Relaxed crystal structures

Tl2AlF5 (P4/mbm), relaxed in r2SCAN:
{"group": "P4/mbm", "cell": {"a": 8.779, "c": 3.719}, "sites": [["Al", "2a", 0, 0, 0], ["F", "2b", 0, 0, 0.5], ["F", "8i", 0.0377, 0.2007, 0], ["Tl", "4h", 0.2169, 0.7169, 0.5]]}

TlAgF2 (P4/mmm), relaxed in r2SCAN:
{"group": "P4/mmm", "cell": {"a": 4.595, "c": 3.431}, "sites": [["Tl", "1a", 0, 0, 0], ["Ag", "1d", 0.5, 0.5, 0.5], ["F", "2e", 0, 0.5, 0.5]]}

TlAuF2 (I4/mcm), relaxed in r2SCAN:
{"group": "I4/mcm", "cell": {"a": 6.842, "c": 6.603}, "sites": [["Tl", "4a", 0, 0, 0.25], ["Au", "4d", 0, 0.5, 0], ["F", "8h", 0.2072, 0.7072, 0]]}

Tl2SiOF4 (P4/mbm), relaxed in r2SCAN:
{"group": "P4/mbm", "cell": {"a": 8.599, "c": 3.419}, "sites": [["Si", "2a", 0, 0, 0], ["O", "2b", 0, 0, 0.5], ["F", "8i", 0.0735, 0.1901, 0], ["Tl", "4h", 0.1752, 0.6752, 0.5]]}

Tl2ThF6 (Pccm), relaxed in r2SCAN:
{"group": "Pccm", "cell": {"a": 7.369, "b": 6.941, "c": 8.271}, "sites": [["Th", "2e", 0, 0, 0.25], ["Tl", "2f", 0.5, 0, 0.25], ["Tl", "2c", 0, 0.5, 0], ["F", "4q", 0.1396, 0.8876, 0], ["F", "8r", 0.202, 0.2325, 0.1894]]}

Tl2ThOF4 (Amm2), relaxed in r2SCAN:
{"group": "Amm2", "cell": {"a": 3.606, "b": 12.358, "c": 6.967}, "sites": [["Th", "2a", 0, 0, 0], ["O", "2b", 0.5, 0, 0.1877], ["F", "4e", 0.5, 0.1026, 0.8273], ["F", "4d", 0, 0.1783, 0.1214], ["Tl", "4e", 0.5, 0.3205, 0.9175]]}

NaTlF2 (P4/mmm), relaxed in r2SCAN:
{"group": "P4/mmm", "cell": {"a": 4.422, "c": 3.652}, "sites": [["Tl", "1a", 0, 0, 0], ["Na", "1d", 0.5, 0.5, 0.5], ["F", "2e", 0, 0.5, 0.5]]}

RbNaF2 (P4/mmm), relaxed in r2SCAN:
{"group": "P4/mmm", "cell": {"a": 4.439, "c": 3.68}, "sites": [["Rb", "1a", 0, 0, 0], ["Na", "1d", 0.5, 0.5, 0.5], ["F", "2e", 0, 0.5, 0.5]]}
